Relaxed crystal structures

Mg8V5O16 (P1), relaxed in r2SCAN+U:
{"group": "P1", "cell": {"a": 5.954, "b": 5.962, "c": 10.108, "alpha": 73.96, "beta": 73.41, "gamma": 60.03}, "sites": [["Mg", "1a", 0, 0, 0], ["Mg", "1a", 0.0044, 0.4961, -0.0018], ["Mg", "1a", 0.2471, 0.2569, 0.2537], ["Mg", "1a", 0.3092, 0.3134, 0.5718], ["Mg", "1a", 0.4988, 0.5007, 1.0001], ["Mg", "1a", 0.5026, 0.9949, 0.0019], ["Mg", "1a", 0.6827, 0.6863, 0.4312], ["Mg", "1a", 0.7477, 0.7479, 0.747], ["V", "1a", -0.0041, 0.0006, 0.4975], ["V", "1a", 0.2422, 0.7433, 0.2563], ["V", "1a", 0.2612, 0.7476, 0.7459], ["V", "1a", 0.7363, 0.2589, 0.2487], ["V", "1a", 0.7473, 0.2571, 0.7514], ["O", "1a", 0.103, 0.1146, 0.6259], ["O", "1a", 0.128, 0.1206, 0.1256], ["O", "1a", 0.1118, 0.6636, 0.6261], ["O", "1a", 0.1408, 0.6276, 0.1256], ["O", "1a", 0.3324, 0.8933, 0.3754], ["O", "1a", 0.3762, 0.8554, 0.8775], ["O", "1a", 0.3895, 0.3712, 0.8752], ["O", "1a", 0.3649, 0.4, 0.3653], ["O", "1a", 0.6105, 0.6247, 0.6363], ["O", "1a", 0.622, 0.613, 0.127], ["O", "1a", 0.6201, 0.143, 0.1251], ["O", "1a", 0.6634, 0.1128, 0.6239], ["O", "1a", 0.8606, 0.3747, 0.8752], ["O", "1a", 0.8803, 0.8682, 0.8767], ["O", "1a", 0.8808, 0.3408, 0.3732], ["O", "1a", 0.8709, 0.9022, 0.3731]]}

MgV2O5 (Cmcm), relaxed in r2SCANh:
{"group": "Cmcm", "cell": {"a": 3.661, "b": 9.953, "c": 10.989}, "sites": [["Mg", "4c", 0, 0.1112, 0.25], ["V", "8f", 0, 0.2002, 0.5972], ["O", "4c", 0, 0.6982, 0.25], ["O", "8f", 0, 0.0416, 0.6274], ["O", "8f", 0, 0.2363, 0.0779]]}

Mg3VO4 (P2/c), relaxed in r2SCAN+U:
{"group": "P2/c", "cell": {"a": 5.203, "b": 5.996, "c": 5.162, "beta": 109.34}, "sites": [["Mg", "2e", 0, 0.1236, 0.25], ["Mg", "2e", 0, 0.626, 0.25], ["Mg", "2f", 0.5, 0.8769, 0.25], ["V", "2f", 0.5, 0.3792, 0.25], ["O", "4g", 0.2398, 0.3691, 0.5001], ["O", "4g", 0.2485, 0.1219, 0.9962]]}

MgO (Fm-3m), relaxed in r2SCAN+U:
{"group": "Fm-3m", "cell": {"a": 4.204}, "sites": [["Mg", "4a", 0, 0, 0], ["O", "4b", 0.5, 0.5, 0.5]]}

MgVO3 (P-1), relaxed in r2SCAN+U:
{"group": "P-1", "cell": {"a": 5.41, "b": 5.398, "c": 5.511, "alpha": 53.79, "beta": 55.28, "gamma": 55.41}, "sites": [["Mg", "2i", 0.3589, 0.3585, 0.3501], ["V", "2i", 0.1632, 0.1414, 0.1436], ["O", "2i", 0.5637, 0.9462, 0.2296], ["O", "2i", 0.2229, 0.5494, 0.9661], ["O", "2i", 0.9438, 0.2163, 0.5753]]}
